Relaxed point defects in KBa3Ga5Se10Cl2 (P1)

Each is one defect in a periodic cell, named by the atoms that it adds and removes. Nearby atoms may have rearranged, and its site needn't be the most stable one. Unless it was free, the lattice is the bulk crystal's, which may come from another functional.

K in place of one Se atom (Ba9Cl6Ga15K4Se29, charge +3), relaxed in r2SCAN+rVV10:
63
Lattice="-4.382 -4.3393 7.8248 -8.6076 8.6364 0.0441 -12.8261 -4.2809 -7.7283" pbc="T T T"
Cl -14.252 -2.331 -5.962
Se -17.528 -0.67 -5.688
Se -15.521 2.886 -5.645
Se -18.949 4.814 -5.386
Ga -16.611 1.17 -4.344
Ga -19.926 2.91 -4.342
Ba -11.838 -1.188 -3.64
Ba -20.477 -0.868 -3.504
Ba -15.911 -3.151 -3.405
Ba -16.045 5.243 -3.437
Se -14.938 0.128 -2.954
Se -12.917 -4.686 -2.92
Se -18.356 1.853 -2.883
Se -9.898 1.549 -2.782
Se -12.96 3.817 -2.782
Cl -18.252 -2.08 -1.796
Ga -14.017 -6.478 -1.704
Cl -9.657 -2.235 -1.732
Ga -14.027 1.955 -1.657
Se -7.509 3.356 -0.91
Se -15.88 -5.368 -0.69
Se -5.086 -2.322 -0.633
Se -22.362 -2.221 -0.619
Se -20.78 1.098 -0.552
Se -15.922 3.091 -0.635
Se -13.516 -2.284 -0.433
Se -12.202 1.091 -0.359
K -3.86 1.318 -0.395
Ba -10.775 -4.55 -0.032
K -8.636 0.098 0.044
K -25.564 0.044 0.115
Ba -10.796 4.162 0.059
Ba -19.263 -4.072 0.226
K -17.138 0.021 0.173
Ga -6.278 4.784 0.61
Ga -14.759 -3.891 0.811
Ga -14.892 4.68 0.77
Ga -21.745 -0.512 0.928
Ga -13.122 -0.521 1.116
Ga -4.811 -1.195 1.373
Se -8.142 5.673 1.836
Se -8.165 -2.974 1.861
Se -16.652 -3.026 1.987
Se -13.206 -5.144 2.204
Cl -18.466 2.018 2.221
Cl -9.685 2.105 2.245
Se -2.752 -1.557 2.339
Se -13.304 3.647 2.28
Se -6.164 0.393 2.381
Se -11.324 -1.471 2.6
Se -14.752 0.389 2.582
Ga -7.217 -1.51 3.513
Ga -12.505 -3.376 3.582
Ga -15.717 -1.533 3.62
Ga -12.545 5.412 3.725
Ba -16.243 3.078 3.962
Ba -11.853 1.431 4.398
Se -10.643 -4.12 5.046
Se -10.793 4.511 5.007
Se -5.78 -2.592 5.085
Ga -10.533 -1.757 5.096
Se -8.6 -0.407 5.114
Cl -14.278 2.262 6.157

K in place of one Se atom (Ba9Cl6Ga15K4Se29, charge -1), loosely relaxed in r2SCAN+rVV10:
63
Lattice="-4.382 -4.3393 7.8248 -8.6076 8.6364 0.0441 -12.8261 -4.2809 -7.7283" pbc="T T T"
Cl -14.087 -2.308 -5.671
Se -15.63 2.921 -5.706
Se -17.544 -0.648 -5.546
Se -19.03 4.869 -5.469
Ga -16.683 1.264 -4.344
Ga -19.973 2.978 -4.345
Ba -11.995 -0.998 -3.869
Ba -16.042 5.495 -3.599
Ba -20.471 -0.928 -3.511
Ba -15.966 -3.181 -3.335
Se -14.994 0.309 -2.97
Se -13.006 4.071 -3.006
Se -12.949 -4.695 -2.89
Se -18.43 1.928 -2.874
Cl -9.775 -2.13 -1.882
K -9.456 0.925 -1.853
Ga -14.113 2.292 -1.871
Cl -18.355 -2.155 -1.702
Ga -22.645 2.086 -1.705
Se -15.871 -5.459 -0.679
Se -13.868 -2.201 -0.732
Se -7.37 3.072 -0.704
Se -16.001 3.233 -0.698
Se -22.492 -2.299 -0.627
Se -12.314 1.307 -0.645
Se -5.304 -2.27 -0.501
Se -3.664 1.027 -0.468
Se -20.813 1.121 -0.504
Ba -19.448 -4.466 0.068
Ba -10.985 -4.298 0.092
K -17.114 0.05 0.178
Ba -10.966 4.323 0.234
K -8.12 -0.49 0.422
Ga -6.301 4.696 0.701
Ga -14.937 -3.768 0.762
Ga -13.121 -0.466 0.777
Ga -21.844 -0.538 0.865
Ga -14.896 4.629 0.873
Ga -4.576 -0.578 1.027
Se -11.052 -1.318 1.62
Se -16.927 -2.953 1.75
Se -8.156 5.664 1.868
Se -8.124 -3.177 2.12
Cl -9.649 2.143 2.127
Cl -18.392 2.178 2.112
Se -2.753 -1.51 2.26
Se -13.37 -4.611 2.391
Se -14.678 0.258 2.429
Se -13.321 3.559 2.364
Se -6.089 0.373 2.651
Ga -12.399 -2.436 3.507
Ga -7.132 -1.573 3.622
Ga -12.481 5.449 3.611
Ga -15.53 -1.809 3.738
Ba -11.756 0.871 4.125
Ba -16.306 3.016 4.341
Se -10.773 -4.163 4.762
Se -10.749 4.454 4.903
Se -8.787 -0.541 4.976
Se -5.615 -2.648 5.094
Ga -9.872 -2.427 6.077
Cl -14.001 1.917 6.073
K -12.945 4.27 7.79

K in place of one Se atom (Ba9Cl6Ga15K4Se29, charge -3), relaxed in r2SCAN+rVV10:
63
Lattice="-4.382 -4.3393 7.8248 -8.6076 8.6364 0.0441 -12.8261 -4.2809 -7.7283" pbc="T T T"
Cl -14.107 -2.306 -5.676
Se -17.531 -0.616 -5.612
Se -19.098 4.897 -5.503
Ga -16.684 1.288 -4.423
Ga -19.97 2.991 -4.336
Ba -12.034 -1.011 -3.867
Ba -16.159 5.294 -3.608
Ba -20.442 -1.075 -3.508
Ba -15.984 -3.232 -3.369
Se -15.031 0.365 -2.977
Se -13.048 4.009 -3.042
Se -6.734 -0.378 -2.873
Se -18.326 2.072 -2.881
Se -12.896 -4.65 -2.843
Cl -9.911 -2.242 -1.889
Ga -14.026 -6.518 -1.765
Ga -14.136 2.308 -1.799
K -9.528 0.839 -1.734
Cl -18.197 -2.048 -1.642
Se -3.744 1.084 -0.768
Se -15.878 -5.444 -0.693
Se -13.924 -2.16 -0.704
Se -12.351 1.295 -0.575
Se -7.586 3.124 -0.646
Se -15.994 3.248 -0.55
Se -20.824 1.086 -0.529
Se -5.183 -2.366 -0.421
Ba -19.39 -4.511 -0.001
Ba -10.977 -4.37 0.147
Ba -10.855 4.299 0.237
K -7.94 -0.561 0.313
K -17.003 0.055 0.266
Ga -6.416 4.664 0.704
Ga -14.944 -3.778 0.768
Ga -21.93 -0.538 0.832
Ga -13.087 -0.519 0.862
Ga -4.427 -0.476 0.858
Ga -14.851 4.648 1.026
Se -11.012 -1.403 1.635
Se -16.916 -2.957 1.79
Se -20.027 -1.461 1.947
Se -8.187 5.623 2.016
Cl -18.385 2.129 2.128
Se -2.652 -1.451 2.175
Cl -9.755 2.099 2.177
Se -13.42 -4.695 2.346
Se -8.079 -3.062 2.255
Se -13.258 3.55 2.428
Se -14.602 0.213 2.542
Se -5.944 0.478 2.474
Ga -12.421 5.524 3.527
Ga -12.266 -2.665 3.638
Ga -7.053 -1.308 3.656
Ga -15.507 -1.854 3.79
Ba -11.642 0.629 4.285
Ba -16.527 3.111 4.509
Se -10.701 4.53 4.844
Se -5.503 -2.494 5.03
Se -8.361 0.083 5.032
Ga -10.109 -2.33 5.431
Cl -14.071 1.945 6.002
Se -10.019 2.09 7.118
K -13.012 4.252 7.732

K in place of one Se atom (Ba9Cl6Ga15K4Se29, charge +2, atomic moments summing to 0.6 μB), loosely relaxed in r2SCAN+rVV10:
63
Lattice="-4.382 -4.3393 7.8248 -8.6076 8.6364 0.0441 -12.8261 -4.2809 -7.7283" pbc="T T T"
Cl -14.196 -2.292 -5.917
Se -17.509 -0.655 -5.7
Se -15.509 2.888 -5.644
Se -18.934 4.81 -5.373
Ga -16.591 1.172 -4.342
Ga -19.925 2.906 -4.338
Ba -11.845 -1.198 -3.651
Ba -15.965 -3.217 -3.469
Ba -20.462 -0.924 -3.54
Ba -15.998 5.241 -3.385
Se -12.904 -4.682 -2.909
Se -14.935 0.119 -2.938
Se -18.353 1.838 -2.889
Se -9.901 1.525 -2.794
Se -12.943 3.801 -2.786
Cl -18.229 -2.072 -1.775
Ga -14.005 -6.496 -1.725
Cl -9.658 -2.233 -1.743
Ga -14.032 1.96 -1.645
Se -7.545 3.375 -0.909
Se -15.858 -5.368 -0.698
Se -5.139 -2.258 -0.705
Se -22.364 -2.207 -0.617
Se -20.766 1.093 -0.559
Se -15.911 3.088 -0.602
Se -13.509 -2.275 -0.44
Se -12.202 1.095 -0.353
K -3.931 1.099 -0.249
Ba -10.751 -4.554 -0.033
K -25.56 0.06 0.109
K -8.603 0.096 0.06
Ba -10.855 4.238 0.083
Ba -19.28 -4.111 0.183
K -17.125 0.023 0.177
Ga -6.277 4.784 0.6
Ga -14.743 -3.891 0.803
Ga -14.875 4.758 0.763
Ga -21.733 -0.504 0.933
Ga -13.118 -0.518 1.122
Ga -5.033 -1.446 1.569
Se -8.134 5.671 1.836
Se -8.202 -2.966 1.863
Se -16.653 -3.04 1.967
Se -13.188 -5.147 2.19
Se -2.737 -1.509 2.234
Cl -18.456 2.014 2.236
Cl -9.715 2.124 2.215
Se -13.308 3.648 2.28
Se -6.186 0.51 2.42
Se -11.326 -1.453 2.604
Se -14.757 0.385 2.587
Ga -7.159 -1.468 3.474
Ga -12.504 -3.366 3.567
Ga -15.716 -1.553 3.608
Ga -12.529 5.484 3.654
Ba -16.225 3.128 3.959
Ba -11.835 1.446 4.389
Se -10.66 -4.112 5.035
Se -10.786 4.527 4.963
Se -5.76 -2.574 5.092
Ga -10.534 -1.754 5.129
Se -8.599 -0.442 5.134
Cl -14.252 2.274 6.14

K in place of one Se atom (Ba9Cl6Ga15K4Se29, charge -2, atomic moments summing to 0.6 μB), loosely relaxed in r2SCAN+rVV10:
63
Lattice="-4.382 -4.3393 7.8248 -8.6076 8.6364 0.0441 -12.8261 -4.2809 -7.7283" pbc="T T T"
Cl -14.119 -2.313 -5.678
Se -17.536 -0.637 -5.588
Se -19.063 4.873 -5.469
Ga -16.678 1.263 -4.375
Ga -19.979 2.976 -4.317
Ba -12.007 -1.018 -3.881
Ba -16.088 5.419 -3.625
Ba -20.489 -1.077 -3.499
Ba -15.991 -3.237 -3.347
Se -6.571 -0.104 -2.965
Se -14.997 0.321 -2.974
Se -13.032 4.045 -3.023
Se -12.927 -4.661 -2.85
Se -18.38 1.975 -2.874
Cl -9.83 -2.189 -1.888
K -9.495 0.895 -1.81
Ga -14.12 2.291 -1.841
Cl -18.281 -2.119 -1.674
Ga -22.628 2.101 -1.705
Se -15.856 -5.457 -0.664
Se -13.882 -2.179 -0.709
Se -7.46 3.116 -0.709
Se -22.696 -2.232 -0.607
Se -3.687 1.049 -0.649
Se -12.329 1.309 -0.598
Se -15.992 3.233 -0.63
Se -5.253 -2.345 -0.477
Se -20.809 1.106 -0.51
Ba -19.432 -4.487 0.025
Ba -10.979 -4.321 0.141
K -17.041 0.037 0.213
Ba -10.925 4.307 0.242
K -8.02 -0.593 0.303
Ga -6.372 4.681 0.715
Ga -14.933 -3.765 0.776
Ga -13.095 -0.487 0.829
Ga -21.887 -0.53 0.853
Ga -4.507 -0.529 0.913
Ga -14.883 4.623 0.957
Se -11.013 -1.346 1.646
Se -16.929 -2.963 1.77
Se -20.026 -1.45 2.034
Se -8.182 5.626 1.977
Cl -18.366 2.144 2.112
Cl -9.708 2.118 2.124
Se -8.107 -3.132 2.207
Se -2.708 -1.48 2.196
Se -13.393 -4.649 2.38
Se -13.305 3.56 2.423
Se -14.638 0.23 2.496
Se -6.033 0.441 2.514
Ga -12.323 -2.534 3.567
Ga -7.101 -1.416 3.615
Ga -12.447 5.499 3.573
Ga -15.545 -1.839 3.765
Ba -11.723 0.783 4.211
Ba -16.425 3.071 4.446
Se -10.723 4.497 4.872
Se -8.556 -0.169 4.996
Se -5.541 -2.497 5.053
Ga -9.954 -2.341 5.785
Cl -14.052 1.945 6.056
K -12.962 4.263 7.756

K in place of one Ba atom (Ba8Cl6Ga15K4Se30, charge -1), loosely relaxed in r2SCAN+rVV10:
63
Lattice="-4.382 -4.3393 7.8248 -8.6076 8.6364 0.0441 -12.8261 -4.2809 -7.7283" pbc="T T T"
Cl -13.95 -2.182 -5.551
Se -15.548 2.9 -5.584
Se -17.486 -0.65 -5.471
Se -19.012 4.806 -5.369
Ga -19.973 2.91 -4.285
Ga -16.639 1.238 -4.247
Ba -20.53 -1.055 -3.496
Ba -11.865 -0.988 -3.5
Ba -15.989 -3.273 -3.446
Ba -15.98 5.4 -3.424
Se -15.007 0.187 -2.856
Se -9.832 1.879 -2.866
Se -12.974 3.892 -2.853
Se -12.952 -4.726 -2.841
Se -18.412 1.892 -2.794
Cl -18.317 -2.261 -1.7
Cl -9.698 -2.243 -1.715
Ga -22.652 2.056 -1.669
Ga -14.053 2.055 -1.693
Se -5.246 -2.286 -0.666
Se -15.912 -5.491 -0.646
Se -13.862 -2.302 -0.604
Se -3.598 1.049 -0.58
Se -7.283 3.091 -0.638
Se -15.913 3.169 -0.642
Se -22.403 -2.297 -0.528
Se -12.221 1.044 -0.522
Se -20.817 1.077 -0.454
K -0.004 0.003 0.001
Ba -10.81 4.132 0.022
Ba -19.469 -4.485 0.099
Ba -10.862 -4.45 0.104
K -8.65 0.044 0.128
K -17.292 0.053 0.084
Ga -14.876 -3.928 0.815
Ga -14.843 4.724 0.821
Ga -6.251 4.697 0.765
Ga -13.219 -0.571 0.942
Ga -4.592 -0.573 0.867
Ga -21.793 -0.568 0.99
Se -8.134 -3.011 1.932
Se -8.136 5.615 1.928
Se -16.776 -3.042 1.973
Se -11.347 -1.483 2.125
Se -2.727 -1.475 2.09
Cl -9.739 2.144 2.175
Se -13.301 -4.997 2.309
Se -14.876 0.449 2.328
Cl -18.338 2.127 2.277
Se -13.267 3.627 2.264
Se -6.169 0.444 2.365
Ga -12.421 -3.088 3.516
Ga -15.773 -1.432 3.466
Ga -7.14 -1.441 3.468
Ga -12.396 5.498 3.5
K -11.802 1.01 4.325
Ba -16.2 3.285 4.304
Se -10.77 -4.135 4.892
Se -5.554 -2.475 4.921
Se -8.732 -0.429 4.921
Se -10.757 4.473 4.904
Ga -9.821 -2.265 6.064
Cl -14.091 2.046 6.097

Ba in place of one Cl atom (Ba10Cl5Ga15K3Se30, charge +1), loosely relaxed in r2SCAN+rVV10:
63
Lattice="-4.382 -4.3393 7.8248 -8.6076 8.6364 0.0441 -12.8261 -4.2809 -7.7283" pbc="T T T"
Cl -13.845 -2.109 -5.613
Se -17.392 -0.664 -5.586
Se -18.897 4.852 -5.351
Ga -19.892 2.901 -4.402
Ga -16.541 1.184 -4.34
Ba -15.967 -3.24 -3.655
Ba -11.749 -0.779 -3.693
Ba -20.49 -1.033 -3.572
Se -12.808 4.521 -3.277
Se -12.975 -4.755 -3.062
Se -9.676 2.365 -3.088
Se -14.792 0.481 -2.924
Se -18.378 1.806 -2.891
Ba -16.102 4.138 -2.442
Cl -9.476 -2.172 -2.019
Cl -18.319 -2.358 -1.864
Ga -13.991 -6.508 -1.746
Ga -13.826 2.239 -1.217
Se -13.861 -2.164 -0.844
Se -11.718 0.912 -0.796
Se -15.836 -5.397 -0.69
Se -22.379 -2.261 -0.587
Se -7.299 3.043 -0.617
Se -5.571 -2.597 -0.452
Se -3.707 0.87 -0.465
Se -20.721 1.162 -0.464
Ba -11.189 -4.023 -0.379
K -16.781 -0.23 -0.405
Ba -19.363 -4.529 0.023
K -17.066 -8.557 0.147
K -8.578 -0.052 0.136
Ba -10.97 4.111 0.117
Se -16.944 2.976 0.364
Ga -14.836 -3.74 0.662
Ga -12.949 -0.512 0.664
Ga -6.201 4.699 0.699
Ga -4.768 -0.787 0.924
Ga -21.797 -0.525 0.921
Ga -15.205 4.507 1.175
Se -16.695 -2.819 1.838
Se -14.6 0.624 1.913
Se -8.093 5.607 1.855
Se -11.2 -1.514 1.959
Se -2.8 -1.587 2.052
Se -13.273 -4.854 2.162
Se -19.906 -1.368 2.156
Cl -9.817 2.095 2.274
Se -8.26 -2.991 2.372
Se -6.196 0.425 2.417
Ba -19.145 1.881 2.411
Se -13.36 3.591 2.492
Ga -15.673 -1.078 3.192
Ga -12.364 -3.021 3.423
Ga -12.432 5.515 3.616
Ga -7.117 -1.391 3.655
Ba -11.867 0.835 4.287
Ba -15.998 3.409 4.698
Se -10.879 -4.235 4.884
Se -10.735 4.508 4.965
Se -5.506 -2.39 5.12
Se -8.782 -0.485 5.097
Ga -9.852 -2.403 6.113
Cl -13.901 1.963 6.296

Ba in place of one Cl atom (Ba10Cl5Ga15K3Se30, charge +3), relaxed in r2SCAN+rVV10:
63
Lattice="-4.382 -4.3393 7.8248 -8.6076 8.6364 0.0441 -12.8261 -4.2809 -7.7283" pbc="T T T"
Cl -13.975 -2.2 -5.631
Se -17.451 -0.583 -5.536
Se -18.941 4.899 -5.423
Ga -16.582 1.318 -4.378
Ga -19.907 2.977 -4.384
Ba -16.059 -3.413 -3.673
Ba -11.873 -0.995 -3.711
Ba -20.404 -0.941 -3.591
Se -14.877 0.305 -3.071
Se -12.924 -4.645 -2.974
Ba -16.445 4.892 -2.95
Se -18.291 2.042 -2.856
Se -13.077 3.992 -2.905
Se -9.88 1.945 -2.837
Cl -18.374 -2.465 -1.914
Ga -13.914 -6.453 -1.708
Cl -9.792 -1.936 -1.711
Ga -14.083 2.074 -1.692
Se -15.822 -5.455 -0.668
Se -7.304 3.157 -0.687
Se -5.455 -2.477 -0.577
Se -22.267 -2.245 -0.596
Se -13.926 -2.159 -0.639
K -16.729 -0.477 -0.527
Se -12.259 1.163 -0.476
Se -3.718 1.013 -0.402
Se -20.611 1.229 -0.432
Se -15.992 2.908 -0.378
Ba -11.267 -3.947 -0.118
Ba -19.433 -4.568 0.018
K -17.104 -8.535 0.138
K -8.696 0.191 0.084
Ba -10.849 4.136 0.181
Ga -6.193 4.771 0.687
Ga -14.859 -3.863 0.788
Ga -4.723 -0.746 0.888
Ga -21.748 -0.443 0.893
Ga -13.296 -0.447 0.946
Ga -14.905 4.555 1.022
Se -16.786 -2.981 1.887
Se -8.075 5.69 1.855
Se -2.761 -1.605 1.991
Ba -18.147 1.621 2.017
Se -8.27 -3.342 2.121
Se -11.447 -1.356 2.185
Se -19.865 -1.253 2.157
Se -13.248 -4.946 2.27
Se -6.316 0.33 2.292
Cl -9.717 2.131 2.278
Se -15.04 0.514 2.364
Se -13.28 3.557 2.492
Ga -7.211 -1.541 3.458
Ga -15.838 -1.448 3.483
Ga -12.47 -3.065 3.554
Ga -12.362 5.502 3.583
Ba -11.654 1.068 4.452
Se -10.831 -4.266 4.856
Ba -15.931 3.57 4.862
Se -5.506 -2.331 4.98
Se -8.774 -0.583 4.962
Se -10.65 4.569 4.965
Ga -9.887 -2.399 6.098
Cl -13.904 1.962 6.291

Ba in place of one Cl atom (Ba10Cl5Ga15K3Se30, charge -1), relaxed in r2SCAN+rVV10:
63
Lattice="-4.382 -4.3393 7.8248 -8.6076 8.6364 0.0441 -12.8261 -4.2809 -7.7283" pbc="T T T"
Cl -13.88 -2.362 -5.788
Se -17.61 -0.697 -5.715
Se -15.644 2.774 -5.672
Se -18.903 4.887 -5.196
Ga -16.655 1.006 -4.368
Ga -19.877 2.917 -4.231
Ba -15.955 -3.358 -3.608
Ba -11.782 -0.866 -3.599
Ba -20.462 -0.997 -3.455
Se -14.937 -0.171 -3.297
Se -12.581 4.38 -2.9
Se -12.814 -4.647 -2.8
Se -18.276 1.799 -2.803
Se -9.645 1.819 -2.768
Ba -16.297 4.761 -2.834
Ga -14.348 2.18 -2.006
Cl -18.282 -2.347 -1.731
Ga -13.951 -6.395 -1.608
Cl -9.805 -2.111 -1.609
Se -4.08 1.048 -0.809
Se -12.319 1.197 -0.722
Se -7.508 3.323 -0.738
Se -15.83 -5.325 -0.566
Se -13.715 -2.237 -0.63
Se -22.631 -2.045 -0.552
K -16.306 -0.384 -0.592
Se -5.763 -2.373 -0.543
Se -20.713 1.168 -0.356
Ba -10.863 4.11 -0.015
Ba -19.421 -4.646 0.051
K -25.448 0.072 0.131
Se -16.53 3.035 0.074
K -8.773 0.108 0.246
Ba -10.974 -4.167 0.352
Ga -6.355 4.812 0.679
Ga -4.845 -0.592 0.759
Ga -13.003 -0.473 0.819
Ga -14.849 -3.69 0.899
Ga -21.828 -0.451 1.023
Ga -15.149 4.676 1.115
Se -2.856 -1.456 1.843
Se -16.747 -2.668 1.99
Ba -17.936 0.836 1.975
Se -8.152 5.694 2.015
Se -11.241 -1.357 2.174
Se -14.595 0.506 2.348
Cl -9.789 2.252 2.275
Se -13.394 -4.778 2.382
Se -8.256 -2.913 2.355
Se -6.226 0.539 2.378
Se -13.302 3.72 2.392
Ga -12.408 5.662 3.493
Se -10.525 -5.542 3.617
Ga -15.475 -1.327 3.63
Ga -7.17 -1.248 3.626
Ga -11.895 -3.207 3.839
Ba -11.8 1.092 4.334
Ba -16.053 3.432 4.613
Se -10.688 4.722 4.887
Se -5.475 -2.245 5.022
Se -8.753 -0.264 5.111
Ga -10.279 -2.251 5.625
Cl -13.914 2.129 6.294

Ba in place of one Cl atom (Ba10Cl5Ga15K3Se30, charge +2, atomic moments summing to 0.6 μB), loosely relaxed in r2SCAN+rVV10:
63
Lattice="-4.382 -4.3393 7.8248 -8.6076 8.6364 0.0441 -12.8261 -4.2809 -7.7283" pbc="T T T"
Cl -13.86 -2.187 -5.667
Se -17.471 -0.629 -5.575
Se -18.878 4.892 -5.383
Ga -16.563 1.238 -4.395
Ga -19.871 2.962 -4.385
Ba -15.979 -3.292 -3.676
Ba -11.809 -0.88 -3.685
Ba -20.43 -0.962 -3.563
Se -14.889 0.21 -3.086
Se -12.876 4.335 -3.065
Se -12.897 -4.675 -2.985
Se -18.275 1.971 -2.882
Se -9.769 2.076 -2.932
Ba -16.32 4.754 -2.883
Cl -18.345 -2.445 -1.898
Cl -9.691 -1.955 -1.782
Ga -14.178 2.2 -1.788
Ga -13.914 -6.47 -1.72
Se -15.798 -5.412 -0.69
Se -13.84 -2.176 -0.72
Se -12.229 1.22 -0.654
Se -22.317 -2.246 -0.583
Se -7.338 3.124 -0.65
Se -5.494 -2.544 -0.492
K -16.679 -0.446 -0.505
Se -20.62 1.185 -0.456
Se -3.743 0.966 -0.363
Ba -11.134 -4.012 -0.196
Se -16.319 2.952 -0.219
Ba -19.409 -4.562 0.027
K -8.731 0.172 0.127
K -25.614 0.101 0.163
Ba -10.921 4.159 0.214
Ga -14.79 -3.829 0.75
Ga -6.224 4.753 0.69
Ga -13.179 -0.417 0.795
Ga -4.769 -0.773 0.944
Ga -21.728 -0.475 0.911
Ga -15.033 4.507 1.099
Se -16.703 -2.915 1.872
Se -8.087 5.68 1.88
Se -2.802 -1.592 2.065
Se -11.348 -1.373 2.058
Se -19.841 -1.332 2.143
Ba -18.201 1.645 2.069
Se -13.18 -4.938 2.21
Se -14.881 0.562 2.197
Se -8.309 -3.302 2.262
Cl -9.777 2.136 2.313
Se -6.339 0.305 2.371
Se -13.325 3.565 2.534
Ga -15.736 -1.298 3.398
Ga -12.396 -3.047 3.47
Ga -7.233 -1.55 3.572
Ga -12.412 5.505 3.642
Ba -11.773 0.943 4.392
Se -10.851 -4.255 4.882
Ba -15.99 3.462 4.918
Se -8.81 -0.565 5.044
Se -10.676 4.55 4.98
Se -5.546 -2.393 5.077
Ga -9.903 -2.415 6.147
Cl -13.873 1.957 6.346

Ba in place of one Se atom (Ba10Cl6Ga15K3Se29, charge +2), relaxed in r2SCAN+rVV10:
63
Lattice="-4.382 -4.3393 7.8248 -8.6076 8.6364 0.0441 -12.8261 -4.2809 -7.7283" pbc="T T T"
Cl -14.011 -2.189 -5.881
Se -17.49 -0.683 -5.634
Se -15.534 2.945 -5.609
Se -18.9 4.884 -5.396
Ga -19.929 2.999 -4.372
Ga -16.667 1.231 -4.342
Ba -11.818 -1.031 -3.569
Ba -20.444 -0.86 -3.638
Ba -15.934 -3.107 -3.356
Ba -16.041 5.391 -3.34
Se -14.968 0.233 -2.981
Se -12.891 -4.582 -2.947
Se -18.417 1.884 -2.889
Se -9.754 1.876 -2.8
Se -12.922 3.927 -2.804
Ga -14.023 -6.402 -1.828
Cl -18.296 -2.028 -1.779
Cl -9.754 -2.244 -1.683
Ga -14.065 2.066 -1.699
Ga -5.777 1.495 -1.054
Se -15.894 -5.41 -0.676
Se -22.364 -2.271 -0.629
Se -13.8 -2.269 -0.581
Se -5.409 -2.205 -0.638
Se -20.834 1.118 -0.618
Se -15.936 3.128 -0.622
Se -7.517 3.138 -0.559
Ba -2.528 0.625 -0.453
Se -12.209 1.063 -0.548
K -24.89 -0.129 -0.23
Ba -10.892 -4.499 0.034
K -17.073 0.052 0.08
Ba -10.8 4.091 0.054
K -8.987 0.02 0.205
Ba -19.341 -3.961 0.259
Ga -6.273 4.747 0.693
Ga -14.815 -3.9 0.829
Ga -14.89 4.737 0.814
Ga -13.11 -0.576 0.934
Ga -21.709 -0.485 0.918
Ga -5.349 -0.291 0.873
Se -8.151 5.793 1.78
Se -8.216 -3.145 2.001
Se -16.693 -2.972 2.002
Se -3.202 -1.124 2.033
Cl -18.552 1.931 2.102
Se -11.277 -1.473 2.21
Se -13.263 3.642 2.207
Se -13.26 -4.982 2.308
Se -14.69 0.425 2.446
Cl -9.948 2.114 2.388
Se -6.781 0.39 2.655
Ga -12.45 5.57 3.344
Ga -12.365 -3.132 3.564
Ga -15.701 -1.436 3.554
Ga -7.355 -1.676 3.703
Ba -16.321 2.856 3.833
Ba -11.805 0.855 4.478
Se -10.622 4.724 4.591
Se -10.776 -4.297 4.923
Se -5.45 -2.456 4.917
Se -8.617 -1.195 5.719
Cl -14.224 2.294 6.138

Ba in place of one Se atom (Ba10Cl6Ga15K3Se29, charge +4), loosely relaxed in r2SCAN+rVV10:
63
Lattice="-4.382 -4.3393 7.8248 -8.6076 8.6364 0.0441 -12.8261 -4.2809 -7.7283" pbc="T T T"
Cl -14.712 -2.577 -6.331
Se -17.577 -0.602 -5.627
Se -15.5 2.913 -5.647
Se -18.976 4.841 -5.409
Ga -19.92 2.937 -4.35
Ga -16.592 1.235 -4.321
Ba -20.47 -0.807 -3.475
Ba -16.041 5.23 -3.457
Ba -15.875 -3.136 -3.384
Ba -11.734 -1.08 -3.405
Se -14.928 0.143 -2.967
Se -12.912 -4.683 -2.913
Se -18.343 1.914 -2.87
Se -9.828 1.655 -2.766
Se -12.93 3.848 -2.779
Cl -18.241 -2.076 -1.812
Ga -14.032 -6.475 -1.689
Cl -9.555 -2.253 -1.651
Ga -13.999 1.979 -1.684
Se -7.374 3.288 -0.912
Se -15.917 -5.384 -0.684
Se -15.878 3.118 -0.653
Se -22.274 -2.242 -0.621
Se -4.982 -2.242 -0.592
Se -20.787 1.112 -0.543
Se -13.55 -2.326 -0.438
Se -12.176 1.058 -0.401
Ba -4.424 1.472 -0.369
Ba -10.772 -4.571 -0.019
K -25.62 0.001 0.121
K -8.696 0.068 0.14
Ba -10.748 4.144 0.057
Ba -19.218 -4.037 0.247
K -17.163 0.039 0.155
Ga -6.273 4.852 0.608
Ga -14.855 4.719 0.742
Ga -14.785 -3.935 0.827
Ga -21.749 -0.5 0.937
Ga -13.178 -0.52 1.05
Ga -4.665 -1.293 1.502
Se -8.134 -2.962 1.834
Se -8.143 5.7 1.816
Se -16.644 -3.079 2.053
Se -13.222 -5.172 2.226
Cl -18.457 2.02 2.222
Cl -9.636 2.134 2.25
Se -13.293 3.648 2.259
Se -6.059 0.343 2.431
Se -2.679 -1.672 2.535
Se -11.332 -1.485 2.49
Se -14.763 0.394 2.53
Ga -12.537 -3.367 3.532
Ga -7.192 -1.557 3.517
Ga -15.71 -1.511 3.61
Ga -12.571 5.324 3.834
Ba -16.208 3.062 3.941
Ba -11.834 1.444 4.342
Se -10.608 -4.083 4.929
Ga -10.571 -1.686 4.868
Se -8.61 -0.375 5.035
Se -5.862 -2.677 5.144
Se -10.82 4.45 5.133
Cl -14.224 2.177 6.11
